Relaxed structures from a DFT study of SiH2(NHtBu)2 adsorbed on hydroxylated anatase TiO2(001), with 4.7 terminal OH per nm²

They can include metastable forms and reference structures, such as a clean host or a free molecule. Learned potentials proposed many of the starting structures, and made any amorphous part.

A slab (C8H46N2O156SiTi72), relaxed in r2SCAN+rVV10 with the first 126 atoms held:
285
Lattice="16.0162 0 0 0 16.0162 0 0 0 36" pbc="T T F"
H 9.958 5.551 5
H 1.95 13.559 5
H 14.754 0.463 5.51
H 6.746 8.471 5.51
H 10.25 1.409 5.616
H 2.242 9.417 5.616
O 10.219 4.954 5.709
H 6.497 6.484 5.725
O 2.211 12.962 5.709
H 14.505 14.492 5.725
H 12.298 1.502 5.768
O 13.131 2.053 5.821
H 9.249 3.735 5.76
O 5.84 5.739 5.788
O 7.384 7.803 5.818
H 4.29 9.51 5.768
O 5.123 10.061 5.821
H 1.241 11.743 5.76
O 13.848 13.747 5.788
O 15.392 15.811 5.818
O 10.915 0.749 5.883
O 8.667 2.93 5.881
O 2.907 8.757 5.883
O 0.658 10.938 5.881
O 6.492 1.167 6.598
O 1.571 1.506 6.622
O 3.839 3.863 6.621
O 14.852 4.218 6.598
O 1.2 6.479 6.627
O 14.5 9.176 6.598
O 9.579 9.515 6.622
O 11.848 11.871 6.621
O 6.844 12.226 6.598
O 9.208 14.487 6.627
O 12.167 6.858 6.658
O 4.159 14.866 6.658
Ti 13.693 2.987 7.22
Ti 5.073 5.052 7.205
Ti 11.011 5.653 7.233
Ti 5.685 10.995 7.22
Ti 13.081 13.06 7.205
Ti 3.003 13.661 7.233
Ti 0.365 0.361 7.269
Ti 7.715 2.343 7.252
Ti 2.356 7.69 7.28
Ti 8.373 8.369 7.269
Ti 15.723 10.351 7.252
Ti 10.364 15.698 7.28
Ti 5.368 0.027 7.417
Ti 2.706 2.705 7.414
Ti 0.011 5.345 7.405
Ti 13.376 8.035 7.417
Ti 10.714 10.713 7.414
Ti 8.019 13.353 7.405
O 12.133 4.129 7.643
O 9.47 6.822 7.65
O 4.125 12.137 7.643
O 1.462 14.83 7.65
O 6.531 3.824 7.693
O 3.888 6.589 7.657
O 14.539 11.832 7.693
O 11.896 14.597 7.657
O 9.057 1.023 7.778
O 4.028 1.355 7.785
O 14.994 1.624 7.752
O 1.326 3.99 7.78
O 14.694 6.686 7.775
O 1.049 9.031 7.778
O 12.036 9.363 7.785
O 6.986 9.632 7.752
O 9.335 11.998 7.78
O 6.686 14.694 7.775
O 0.06 0.046 9.237
O 10.711 0.019 9.233
O 8.052 2.701 9.218
O 13.377 2.707 9.204
O 5.367 5.364 9.187
O 10.733 5.395 9.197
O 2.703 8.027 9.233
O 8.069 8.054 9.237
O 0.044 10.709 9.218
O 5.369 10.715 9.204
O 2.725 13.403 9.197
O 13.375 13.373 9.187
O 5.392 0.047 9.333
O 2.711 2.708 9.337
O 0.035 5.372 9.328
O 13.4 8.055 9.333
O 10.719 10.716 9.337
O 8.043 13.38 9.328
Ti 6.707 4.029 9.633
Ti 12.032 4.013 9.639
Ti 4.057 6.707 9.639
Ti 9.362 6.693 9.65
Ti 4.024 12.021 9.639
Ti 14.715 12.037 9.633
Ti 1.354 14.701 9.65
Ti 12.065 14.715 9.639
Ti 4.034 1.363 9.728
Ti 9.363 1.35 9.663
Ti 14.718 1.375 9.658
Ti 1.37 4.038 9.727
Ti 14.708 6.693 9.728
Ti 1.355 9.358 9.663
Ti 6.71 9.383 9.658
Ti 12.042 9.371 9.728
Ti 9.378 12.046 9.727
Ti 6.7 14.701 9.728
O 2.705 0.021 10.096
O 8.034 0.018 10.125
O 13.389 0.027 10.058
O 0.03 2.708 10.119
O 5.373 2.7 10.103
O 10.705 2.7 10.059
O 2.707 5.369 10.093
O 8.041 5.367 10.06
O 13.372 5.361 10.093
O 0.026 8.026 10.125
O 5.381 8.035 10.058
O 10.713 8.029 10.096
O 2.697 10.708 10.059
O 8.038 10.716 10.119
O 13.381 10.708 10.103
O 0.033 13.375 10.06
O 5.364 13.369 10.093
O 10.715 13.377 10.093
O 12.059 4.011 11.603
O 9.363 6.694 11.631
O 4.043 12.031 11.6
O 1.359 14.702 11.636
O 4.043 1.357 11.687
O 9.386 1.363 11.693
O 14.705 1.356 11.658
O 1.369 4.025 11.669
O 6.727 4.019 11.68
O 4.04 6.709 11.674
O 14.703 6.7 11.7
O 1.363 9.386 11.691
O 6.696 9.363 11.651
O 12.037 9.374 11.691
O 9.381 12.024 11.673
O 14.715 12.05 11.681
O 6.704 14.697 11.699
O 12.066 14.702 11.672
Ti 2.698 0.012 12.028
Ti 0.025 2.685 12.038
Ti 13.372 5.353 12.028
Ti 10.688 8.026 12.032
Ti 8.031 10.683 12.044
Ti 5.368 13.359 12.031
Ti 13.365 0.02 12.103
Ti 8.06 0.053 12.125
Ti 5.394 2.711 12.126
Ti 10.721 2.708 12.078
Ti 2.719 5.369 12.094
Ti 8.025 5.361 12.1
Ti 5.376 8.016 12.114
Ti 0.051 8.065 12.123
Ti 2.724 10.709 12.072
Ti 13.39 10.72 12.128
Ti 0.025 13.358 12.093
Ti 10.72 13.372 12.097
O 1.376 1.366 12.427
O 14.709 4.019 12.432
O 12.024 6.679 12.418
O 9.346 9.34 12.444
O 6.691 12.017 12.44
O 4.028 14.692 12.424
O 12.056 1.347 12.544
O 4.06 4.05 12.54
O 9.398 4.036 12.503
O 1.355 6.699 12.526
O 6.698 6.681 12.536
O 4.024 9.367 12.524
O 1.377 12.063 12.506
O 12.058 12.052 12.549
O 9.374 14.705 12.533
O 14.751 14.738 12.549
O 6.713 1.351 12.578
O 14.717 9.37 12.577
O 2.702 0.024 13.974
O 0.035 2.689 13.994
O 11.024 3.011 13.972
O 2.41 5.087 13.99
O 13.334 5.314 13.975
O 10.697 8.018 13.981
O 8.029 10.687 14
O 3.026 11.055 13.958
O 10.414 13.086 13.997
O 5.329 13.331 13.982
O 13.48 0.114 14.107
O 5.199 2.542 14.072
O 8.252 5.514 14.059
O 15.98 7.925 14.123
O 5.53 8.225 14.062
O 13.193 10.546 14.079
O 0.168 13.48 14.091
O 7.953 15.908 14.12
Ti 1.382 1.367 14.343
Ti 14.7 4.013 14.35
Ti 12.05 6.7 14.334
Ti 4.045 14.711 14.346
Ti 9.352 9.343 14.382
Ti 6.688 12.019 14.361
Ti 12.345 1.682 14.515
Ti 3.716 3.724 14.515
Ti 9.735 4.369 14.466
Ti 1.04 6.369 14.476
Ti 4.347 9.711 14.485
Ti 11.691 11.706 14.52
Ti 1.717 12.378 14.459
Ti 9.043 14.37 14.485
Ti 15.011 15.019 14.501
Ti 6.402 1.067 14.562
Ti 7.016 7 14.552
Ti 14.417 9.08 14.556
O 0.198 0.16 15.095
O 15.836 5.218 15.116
O 13.239 7.831 15.104
O 7.831 13.211 15.132
O 2.842 13.592 15.149
O 5.21 15.85 15.134
O 2.53 2.499 15.154
O 13.581 2.828 15.16
O 10.881 5.566 15.16
O 10.516 10.49 15.171
O 5.564 10.857 15.192
O 8.232 8.211 15.267
O 3.329 9.141 15.835
O 11.361 1.137 15.896
O 9.176 3.332 15.883
O 4.322 4.672 15.886
H 5.147 5.27 15.913
O 6.301 6.23 15.892
O 2.113 6.899 15.895
H 2.821 8.276 15.904
O 1.16 11.314 15.859
O 12.265 12.618 15.938
O 10.099 14.917 15.902
H 10.838 0.286 15.963
O 7.076 1.82 16.002
H 7.814 2.483 16.038
O 15.055 9.825 16.023
H 15.811 10.468 16.049
H 13.06 13.22 16
O 14.304 14.187 16.009
H 9.83 2.644 16.11
H 2.803 6.239 16.095
H 1.819 10.625 16.073
H 10.769 14.254 16.146
H 14.938 13.812 16.631
H 10.713 7.986 16.821
H 12.06 9.069 17.145
H 6.978 6.736 17.261
H 9.51 6.01 17.409
H 4.885 7.917 17.391
C 11.448 8.278 17.576
H 7.585 8.176 17.697
H 12.087 7.418 17.785
H 9.145 9.743 17.764
N 7.358 7.265 18.106
H 5.62 9.342 18.131
H 10.495 10.805 18.122
C 5.191 8.358 18.339
H 5.239 5.624 18.376
C 9.893 9.988 18.525
Si 8.966 6.538 18.668
C 10.769 8.773 18.845
H 4.3 8.503 18.95
C 6.182 7.454 19.059
C 5.569 6.082 19.31
N 9.957 7.676 19.427
H 9.377 10.344 19.421
H 12.457 9.96 19.487
H 8.58 5.509 19.65
H 6.27 5.408 19.802
C 11.826 9.16 19.876
H 4.699 6.194 19.958
H 12.457 8.304 20.116
H 7.184 9.038 20.158
H 9.827 7.79 20.422
C 6.668 8.095 20.351
H 11.356 9.518 20.796
H 7.337 7.434 20.905
H 5.808 8.303 20.989

A slab (C8H46N2O156SiTi72), relaxed in r2SCAN+rVV10 with the first 126 atoms held:
285
Lattice="16.0162 0 0 0 16.0162 0 0 0 36" pbc="T T F"
H 9.958 5.551 5
H 1.95 13.559 5
H 14.754 0.463 5.51
H 6.746 8.471 5.51
H 10.25 1.409 5.616
H 2.242 9.417 5.616
O 10.219 4.954 5.709
H 6.497 6.484 5.725
O 2.211 12.962 5.709
H 14.505 14.492 5.725
H 12.298 1.502 5.768
O 13.131 2.053 5.821
H 9.249 3.735 5.76
O 5.84 5.739 5.788
O 7.384 7.803 5.818
H 4.29 9.51 5.768
O 5.123 10.061 5.821
H 1.241 11.743 5.76
O 13.848 13.747 5.788
O 15.392 15.811 5.818
O 10.915 0.749 5.883
O 8.667 2.93 5.881
O 2.907 8.757 5.883
O 0.658 10.938 5.881
O 6.492 1.167 6.598
O 1.571 1.506 6.622
O 3.839 3.863 6.621
O 14.852 4.218 6.598
O 1.2 6.479 6.627
O 14.5 9.176 6.598
O 9.579 9.515 6.622
O 11.848 11.871 6.621
O 6.844 12.226 6.598
O 9.208 14.487 6.627
O 12.167 6.858 6.658
O 4.159 14.866 6.658
Ti 13.693 2.987 7.22
Ti 5.073 5.052 7.205
Ti 11.011 5.653 7.233
Ti 5.685 10.995 7.22
Ti 13.081 13.06 7.205
Ti 3.003 13.661 7.233
Ti 0.365 0.361 7.269
Ti 7.715 2.343 7.252
Ti 2.356 7.69 7.28
Ti 8.373 8.369 7.269
Ti 15.723 10.351 7.252
Ti 10.364 15.698 7.28
Ti 5.368 0.027 7.417
Ti 2.706 2.705 7.414
Ti 0.011 5.345 7.405
Ti 13.376 8.035 7.417
Ti 10.714 10.713 7.414
Ti 8.019 13.353 7.405
O 12.133 4.129 7.643
O 9.47 6.822 7.65
O 4.125 12.137 7.643
O 1.462 14.83 7.65
O 6.531 3.824 7.693
O 3.888 6.589 7.657
O 14.539 11.832 7.693
O 11.896 14.597 7.657
O 9.057 1.023 7.778
O 4.028 1.355 7.785
O 14.994 1.624 7.752
O 1.326 3.99 7.78
O 14.694 6.686 7.775
O 1.049 9.031 7.778
O 12.036 9.363 7.785
O 6.986 9.632 7.752
O 9.335 11.998 7.78
O 6.686 14.694 7.775
O 0.06 0.046 9.237
O 10.711 0.019 9.233
O 8.052 2.701 9.218
O 13.377 2.707 9.204
O 5.367 5.364 9.187
O 10.733 5.395 9.197
O 2.703 8.027 9.233
O 8.069 8.054 9.237
O 0.044 10.709 9.218
O 5.369 10.715 9.204
O 2.725 13.403 9.197
O 13.375 13.373 9.187
O 5.392 0.047 9.333
O 2.711 2.708 9.337
O 0.035 5.372 9.328
O 13.4 8.055 9.333
O 10.719 10.716 9.337
O 8.043 13.38 9.328
Ti 6.707 4.029 9.633
Ti 12.032 4.013 9.639
Ti 4.057 6.707 9.639
Ti 9.362 6.693 9.65
Ti 4.024 12.021 9.639
Ti 14.715 12.037 9.633
Ti 1.354 14.701 9.65
Ti 12.065 14.715 9.639
Ti 4.034 1.363 9.728
Ti 9.363 1.35 9.663
Ti 14.718 1.375 9.658
Ti 1.37 4.038 9.727
Ti 14.708 6.693 9.728
Ti 1.355 9.358 9.663
Ti 6.71 9.383 9.658
Ti 12.042 9.371 9.728
Ti 9.378 12.046 9.727
Ti 6.7 14.701 9.728
O 2.705 0.021 10.096
O 8.034 0.018 10.125
O 13.389 0.027 10.058
O 0.03 2.708 10.119
O 5.373 2.7 10.103
O 10.705 2.7 10.059
O 2.707 5.369 10.093
O 8.041 5.367 10.06
O 13.372 5.361 10.093
O 0.026 8.026 10.125
O 5.381 8.035 10.058
O 10.713 8.029 10.096
O 2.697 10.708 10.059
O 8.038 10.716 10.119
O 13.381 10.708 10.103
O 0.033 13.375 10.06
O 5.364 13.369 10.093
O 10.715 13.377 10.093
O 12.049 4.021 11.606
O 9.363 6.699 11.636
O 4.053 12.02 11.599
O 1.353 14.703 11.635
O 4.032 1.364 11.69
O 9.368 1.38 11.692
O 14.707 1.354 11.651
O 1.373 4.017 11.671
O 6.709 4.041 11.682
O 4.059 6.693 11.672
O 14.711 6.692 11.698
O 1.378 9.372 11.693
O 6.697 9.364 11.658
O 12.05 9.366 11.687
O 9.373 12.037 11.669
O 14.734 12.026 11.679
O 6.694 14.708 11.7
O 12.046 14.719 11.674
Ti 2.681 0.016 12.031
Ti 0.023 2.675 12.043
Ti 13.374 5.352 12.029
Ti 10.703 8.023 12.028
Ti 8.032 10.695 12.039
Ti 5.364 13.361 12.029
Ti 13.385 0.008 12.115
Ti 8.057 0.057 12.124
Ti 5.382 2.711 12.129
Ti 10.731 2.697 12.077
Ti 2.71 5.364 12.096
Ti 8.033 5.351 12.093
Ti 5.357 8.026 12.102
Ti 0.051 8.062 12.125
Ti 2.715 10.717 12.074
Ti 13.401 10.719 12.126
Ti 0.008 13.373 12.102
Ti 10.726 13.38 12.094
O 1.345 1.339 12.439
O 14.704 4.014 12.435
O 12.034 6.687 12.42
O 9.386 9.38 12.428
O 6.699 12.028 12.436
O 4.016 14.685 12.419
O 12.034 1.361 12.526
O 4.051 4.044 12.55
O 9.389 4.064 12.507
O 1.367 6.699 12.532
O 4.046 9.353 12.541
O 1.389 12.044 12.5
O 12.068 12.061 12.54
O 9.364 14.712 12.528
O 14.701 14.686 12.534
O 6.706 1.361 12.58
O 6.742 6.732 12.55
O 14.721 9.359 12.577
O 2.698 0.017 13.978
O 0.021 2.68 13.999
O 10.994 3.007 13.978
O 2.397 5.071 13.993
O 13.339 5.328 13.977
O 10.707 8.031 13.974
O 8.045 10.701 13.995
O 3.042 11.041 13.956
O 10.415 13.094 13.989
O 5.324 13.324 13.98
O 13.546 0.22 14.058
O 5.184 2.537 14.08
O 8.171 5.474 14.093
O 15.962 7.903 14.12
O 5.471 8.126 14.11
O 13.208 10.551 14.071
O 0.219 13.501 14.067
O 7.959 15.924 14.122
Ti 12.052 6.704 14.341
Ti 9.395 9.382 14.345
Ti 4.038 14.704 14.335
Ti 1.352 1.342 14.376
Ti 14.7 4.017 14.354
Ti 6.691 12.022 14.356
Ti 12.355 1.699 14.495
Ti 3.684 3.702 14.52
Ti 9.714 4.37 14.464
Ti 1.036 6.364 14.483
Ti 7.005 7.017 14.503
Ti 4.338 9.696 14.507
Ti 11.731 11.74 14.514
Ti 1.719 12.368 14.452
Ti 9.047 14.376 14.478
Ti 6.4 1.066 14.559
Ti 14.409 9.075 14.563
Ti 15.018 15.008 14.565
O 15.838 5.207 15.132
O 10.853 5.574 15.14
O 13.215 7.841 15.131
O 8.208 8.174 15.094
O 7.825 13.226 15.124
O 5.217 15.84 15.122
O 2.511 2.484 15.177
O 13.565 2.862 15.177
O 10.545 10.511 15.154
O 5.575 10.836 15.166
O 2.852 13.581 15.154
O 0.238 0.198 15.25
O 1.187 11.277 15.836
H 10.872 0.262 15.938
O 11.415 1.105 15.886
O 9.136 3.343 15.889
O 4.263 4.637 15.916
O 2.103 6.908 15.893
H 2.822 8.295 15.946
O 3.32 9.162 15.872
O 12.347 12.696 15.87
H 13.161 13.302 15.938
O 14.313 14.291 15.936
O 10.119 14.913 15.891
O 7.048 1.809 16.023
H 5.064 5.232 15.99
O 6.307 6.19 16.017
O 15.076 9.819 16.01
H 15.83 10.464 16.038
H 1.844 10.576 16.028
H 7.791 2.468 16.052
H 9.798 2.677 16.146
H 2.776 6.245 16.133
H 10.808 14.255 16.096
H 6.941 5.802 16.631
H 2.404 15.621 16.825
H 3.776 0.683 17.036
H 13.693 0.832 17.148
H 15.105 14.821 17.287
H 0.202 15.973 17.431
H 1.174 13.333 17.462
C 2.931 0.231 17.555
H 3.854 13.649 17.565
H 15.014 1.885 17.686
H 5.225 14.751 17.756
H 2.268 1.039 17.88
C 14.207 1.229 18.023
N 15.696 15.315 18.021
C 4.36 14.318 18.264
H 13.096 14.784 18.438
H 13.491 1.831 18.583
Si 0.886 14.093 18.69
C 3.409 15.418 18.743
C 14.739 0.102 18.897
H 4.715 13.725 19.11
H 4.987 0.769 19.289
C 13.611 15.184 19.314
N 2.226 14.822 19.412
C 4.113 0.306 19.748
H 0.141 13.334 19.711
H 0.325 1.258 19.802
H 13.978 14.351 19.916
H 12.887 15.739 19.911
C 15.484 0.653 20.104
H 3.443 1.096 20.094
H 2.355 14.687 20.403
H 4.452 15.748 20.614
H 14.806 1.283 20.68
H 15.841 15.872 20.759

A slab (C8H46N2O156SiTi72), relaxed in r2SCAN+rVV10 with the first 126 atoms held:
285
Lattice="16.0162 0 0 0 16.0162 0 0 0 36" pbc="T T F"
H 9.958 5.551 5
H 1.95 13.559 5
H 14.754 0.463 5.51
H 6.746 8.471 5.51
H 10.25 1.409 5.616
H 2.242 9.417 5.616
O 10.219 4.954 5.709
H 6.497 6.484 5.725
O 2.211 12.962 5.709
H 14.505 14.492 5.725
H 12.298 1.502 5.768
O 13.131 2.053 5.821
H 9.249 3.735 5.76
O 5.84 5.739 5.788
O 7.384 7.803 5.818
H 4.29 9.51 5.768
O 5.123 10.061 5.821
H 1.241 11.743 5.76
O 13.848 13.747 5.788
O 15.392 15.811 5.818
O 10.915 0.749 5.883
O 8.667 2.93 5.881
O 2.907 8.757 5.883
O 0.658 10.938 5.881
O 6.492 1.167 6.598
O 1.571 1.506 6.622
O 3.839 3.863 6.621
O 14.852 4.218 6.598
O 1.2 6.479 6.627
O 14.5 9.176 6.598
O 9.579 9.515 6.622
O 11.848 11.871 6.621
O 6.844 12.226 6.598
O 9.208 14.487 6.627
O 12.167 6.858 6.658
O 4.159 14.866 6.658
Ti 13.693 2.987 7.22
Ti 5.073 5.052 7.205
Ti 11.011 5.653 7.233
Ti 5.685 10.995 7.22
Ti 13.081 13.06 7.205
Ti 3.003 13.661 7.233
Ti 0.365 0.361 7.269
Ti 7.715 2.343 7.252
Ti 2.356 7.69 7.28
Ti 8.373 8.369 7.269
Ti 15.723 10.351 7.252
Ti 10.364 15.698 7.28
Ti 5.368 0.027 7.417
Ti 2.706 2.705 7.414
Ti 0.011 5.345 7.405
Ti 13.376 8.035 7.417
Ti 10.714 10.713 7.414
Ti 8.019 13.353 7.405
O 12.133 4.129 7.643
O 9.47 6.822 7.65
O 4.125 12.137 7.643
O 1.462 14.83 7.65
O 6.531 3.824 7.693
O 3.888 6.589 7.657
O 14.539 11.832 7.693
O 11.896 14.597 7.657
O 9.057 1.023 7.778
O 4.028 1.355 7.785
O 14.994 1.624 7.752
O 1.326 3.99 7.78
O 14.694 6.686 7.775
O 1.049 9.031 7.778
O 12.036 9.363 7.785
O 6.986 9.632 7.752
O 9.335 11.998 7.78
O 6.686 14.694 7.775
O 0.06 0.046 9.237
O 10.711 0.019 9.233
O 8.052 2.701 9.218
O 13.377 2.707 9.204
O 5.367 5.364 9.187
O 10.733 5.395 9.197
O 2.703 8.027 9.233
O 8.069 8.054 9.237
O 0.044 10.709 9.218
O 5.369 10.715 9.204
O 2.725 13.403 9.197
O 13.375 13.373 9.187
O 5.392 0.047 9.333
O 2.711 2.708 9.337
O 0.035 5.372 9.328
O 13.4 8.055 9.333
O 10.719 10.716 9.337
O 8.043 13.38 9.328
Ti 6.707 4.029 9.633
Ti 12.032 4.013 9.639
Ti 4.057 6.707 9.639
Ti 9.362 6.693 9.65
Ti 4.024 12.021 9.639
Ti 14.715 12.037 9.633
Ti 1.354 14.701 9.65
Ti 12.065 14.715 9.639
Ti 4.034 1.363 9.728
Ti 9.363 1.35 9.663
Ti 14.718 1.375 9.658
Ti 1.37 4.038 9.727
Ti 14.708 6.693 9.728
Ti 1.355 9.358 9.663
Ti 6.71 9.383 9.658
Ti 12.042 9.371 9.728
Ti 9.378 12.046 9.727
Ti 6.7 14.701 9.728
O 2.705 0.021 10.096
O 8.034 0.018 10.125
O 13.389 0.027 10.058
O 0.03 2.708 10.119
O 5.373 2.7 10.103
O 10.705 2.7 10.059
O 2.707 5.369 10.093
O 8.041 5.367 10.06
O 13.372 5.361 10.093
O 0.026 8.026 10.125
O 5.381 8.035 10.058
O 10.713 8.029 10.096
O 2.697 10.708 10.059
O 8.038 10.716 10.119
O 13.381 10.708 10.103
O 0.033 13.375 10.06
O 5.364 13.369 10.093
O 10.715 13.377 10.093
O 12.03 4.037 11.633
O 9.363 6.699 11.64
O 4.037 12.033 11.604
O 1.359 14.703 11.636
O 14.722 1.344 11.652
O 4.041 1.357 11.686
O 9.39 1.35 11.678
O 1.361 4.028 11.674
O 6.709 4.029 11.667
O 4.03 6.713 11.656
O 14.688 6.712 11.7
O 6.717 9.347 11.667
O 1.389 9.374 11.686
O 12.046 9.368 11.707
O 9.387 12.021 11.677
O 14.732 12.054 11.661
O 6.694 14.7 11.701
O 12.053 14.727 11.668
Ti 2.697 0.013 12.026
Ti 0.009 2.693 12.036
Ti 5.372 13.348 12.028
Ti 13.375 0.017 12.098
Ti 8.05 0.056 12.119
Ti 5.385 2.713 12.123
Ti 10.729 2.674 12.077
Ti 8.031 5.344 12.076
Ti 2.711 5.367 12.091
Ti 13.324 5.403 12.052
Ti 5.343 8.027 12.082
Ti 10.696 8.021 12.059
Ti 0.05 8.065 12.113
Ti 8.078 10.649 12.059
Ti 2.715 10.714 12.076
Ti 13.407 10.731 12.111
Ti 0.026 13.362 12.092
Ti 10.717 13.387 12.086
O 1.377 1.376 12.419
O 9.386 4.033 12.447
O 14.68 4.031 12.424
O 6.708 12 12.429
O 4.033 14.693 12.416
O 12.107 1.381 12.519
O 4.055 4.049 12.537
O 1.352 6.689 12.509
O 6.7 6.707 12.485
O 12.012 6.713 12.496
O 4.065 9.394 12.516
O 9.399 9.35 12.504
O 14.747 9.39 12.525
O 1.386 12.065 12.51
O 12.075 12.079 12.488
O 9.348 14.708 12.509
O 14.753 14.729 12.546
O 6.709 1.365 12.574
O 2.689 0.01 13.971
O 10.772 2.742 14.006
O 16.005 2.661 13.989
O 2.441 5.118 13.991
O 13.362 5.384 14.01
O 8.094 10.718 14.028
O 2.971 10.983 13.983
O 10.487 13.181 13.988
O 5.303 13.292 13.975
O 13.47 0.092 14.1
O 5.184 2.541 14.074
O 8.066 5.368 14.052
O 0.018 7.975 14.11
O 5.316 8.002 14.09
O 10.632 7.955 14.087
O 13.382 10.733 14.062
O 0.153 13.463 14.096
O 7.964 15.942 14.114
Ti 1.364 1.355 14.326
Ti 14.684 4.017 14.315
Ti 6.687 12.007 14.322
Ti 4.034 14.697 14.332
Ti 9.596 4.235 14.416
Ti 6.864 6.916 14.441
Ti 12.312 1.638 14.533
Ti 3.694 3.714 14.515
Ti 1.055 6.387 14.464
Ti 12.026 6.704 14.474
Ti 14.504 9.175 14.525
Ti 9.377 9.354 14.48
Ti 4.304 9.661 14.507
Ti 11.81 11.825 14.469
Ti 1.697 12.363 14.476
Ti 9.046 14.403 14.471
Ti 15.005 15.007 14.512
Ti 6.389 1.063 14.558
O 10.842 5.338 14.906
O 13.279 7.979 14.929
O 8 8.151 14.874
O 10.686 10.557 14.962
O 0.193 0.149 15.092
O 2.496 2.498 15.134
O 13.491 2.869 15.1
O 15.869 5.201 15.055
O 5.586 10.773 15.112
O 7.814 13.245 15.058
O 2.836 13.572 15.138
O 5.208 15.824 15.113
O 4.257 4.616 15.929
O 2.077 6.912 15.917
O 3.353 9.144 15.923
O 1.149 11.344 15.908
O 10.057 14.924 15.931
O 11.518 1.044 16.003
O 7.041 1.802 16.008
O 9.017 3.434 16.011
H 5.063 5.21 16.032
O 6.321 6.093 16.043
H 2.823 8.297 15.994
O 12.265 12.695 15.974
H 10.893 0.268 16.056
H 7.773 2.479 16.077
O 15.069 9.79 16.099
H 13.056 13.287 16.084
O 14.34 14.222 16.055
H 2.738 6.245 16.174
H 15.792 10.459 16.169
H 1.81 10.668 16.152
H 10.738 14.262 16.156
H 9.696 2.875 16.419
H 13.937 5.656 16.379
H 9.132 6.461 16.402
H 8.375 11.302 16.374
H 6.98 5.539 16.477
H 14.98 13.876 16.687
H 11.899 4.306 16.947
N 11.697 7.059 16.892
H 12.192 7.95 16.864
N 9.704 9.027 16.897
H 6.953 9.27 16.915
H 10.594 9.524 16.866
Si 9.98 7.316 17.235
H 14.389 7.056 17.34
C 13.901 6.08 17.378
C 8.765 11.244 17.386
H 9.754 11.708 17.382
C 11.822 4.804 17.913
C 12.466 6.186 17.868
C 7.44 9.179 17.885
C 8.83 9.803 17.866
H 14.477 5.431 18.04
H 8.113 11.83 18.035
H 10.768 4.853 18.199
H 7.473 8.119 18.154
H 9.656 6.988 18.639
H 6.822 9.685 18.627
H 12.334 4.189 18.655
H 12.891 7.844 19.203
H 10.48 10.174 19.23
C 12.479 6.833 19.256
C 9.455 9.795 19.265
H 11.486 6.883 19.702
H 9.463 8.803 19.713
H 13.115 6.25 19.924
H 8.881 10.452 19.92
